Relaxed structures: R-3m NaInS2(10-14) on Fm-3m MgSe(100)

1 cell of NaInS2(10-14) on 2 of MgSe(100), with [1-210] along [011]; the film is strained by +1.2% and −2.4% in the plane and +0.5% along its normal. The learned potential PET-MAD placed the film on the substrate, for up to three pairs of terminations. DFT then relaxed up to 6 Å on each side of the interface, with the rest of the substrate held and the rest of the film rigid, and the same atoms of each slab alone.

The interface (7 In, 14 Mg, 7 Na, 14 S and 14 Se atoms), relaxed in r2SCAN+rVV10:
56
Lattice="3.8544 0 0 0 7.7089 0 0 0 50.4" pbc="T T F"
Se 1.933 1.92 7.258
Se 1.933 5.774 7.258
Mg 0.005 3.851 7.472
Mg 0.005 7.705 7.472
Mg 1.928 1.928 9.995
Mg 1.928 5.783 9.995
Se 3.853 3.852 10.102
Se 3.853 7.706 10.102
Mg 0 0 12.79
Se 1.927 1.927 12.79
Mg 0 3.854 12.79
Se 1.927 5.782 12.79
Se 0 0 15.515
Mg 1.927 1.927 15.515
Se 0 3.854 15.515
Mg 1.927 5.782 15.515
Mg 0 0 18.241
Se 1.927 1.927 18.241
Mg 0 3.854 18.241
Se 1.927 5.782 18.241
Mg 1.927 5.784 20.936
Mg 1.927 1.931 20.987
Se 0 3.872 20.985
Se 0 7.699 20.962
Mg 0 0.048 23.714
Se 1.927 1.921 23.66
Se 1.928 5.818 23.699
Mg 0 3.822 23.761
S 0.001 3.958 26.341
Na 1.928 1.909 26.502
In 1.928 5.704 26.466
S 0.001 7.536 26.484
S 1.928 5.785 29.099
Na 0.001 3.715 29.173
In 0.001 7.569 29.197
S 1.928 1.649 29.297
S 0.001 7.562 31.846
In 1.928 1.641 31.945
Na 1.929 5.496 31.948
S 0.002 3.428 32.051
S 1.928 1.643 34.601
In 0.001 3.431 34.7
Na 0.001 7.285 34.703
S 1.929 5.218 34.805
S 0.001 3.433 37.355
Na 1.929 1.367 37.458
In 1.928 5.221 37.454
S 0.002 7.008 37.56
S 1.928 5.223 40.123
S 1.93 1.115 40.202
In 0.002 6.996 40.222
Na 0.001 3.183 40.263
In 1.929 1.246 42.739
S 0.001 7.112 42.864
Na 1.93 4.983 43.025
S 0.003 2.876 43.185

The strained slab of R-3m NaInS2(10-14) alone (7 In, 7 Na and 14 S atoms), relaxed in r2SCAN+rVV10:
28
Lattice="3.8544 0 0 0 7.7089 0 0 0 30.24" pbc="T T F"
S 0.005 4.01 6.635
Na 1.928 1.905 6.806
S 0 7.486 6.961
In 1.93 5.64 7.084
Na 0.003 3.705 9.56
S 1.929 5.772 9.621
In 0.002 7.599 9.604
S 1.929 1.664 9.7
S 0.001 7.59 12.266
In 1.928 1.669 12.365
Na 1.929 5.524 12.368
S 0.002 3.456 12.471
S 1.928 1.671 15.021
In 0.001 3.459 15.12
Na 0.001 7.313 15.123
S 1.929 5.246 15.225
S 0.001 3.461 17.775
Na 1.929 1.395 17.878
In 1.928 5.249 17.874
S 0.002 7.036 17.98
S 1.928 5.25 20.543
S 1.93 1.143 20.622
In 0.002 7.024 20.642
Na 0.001 3.211 20.683
In 1.929 1.274 23.159
S 0.001 7.14 23.284
Na 1.93 5.011 23.445
S 0.003 2.903 23.605
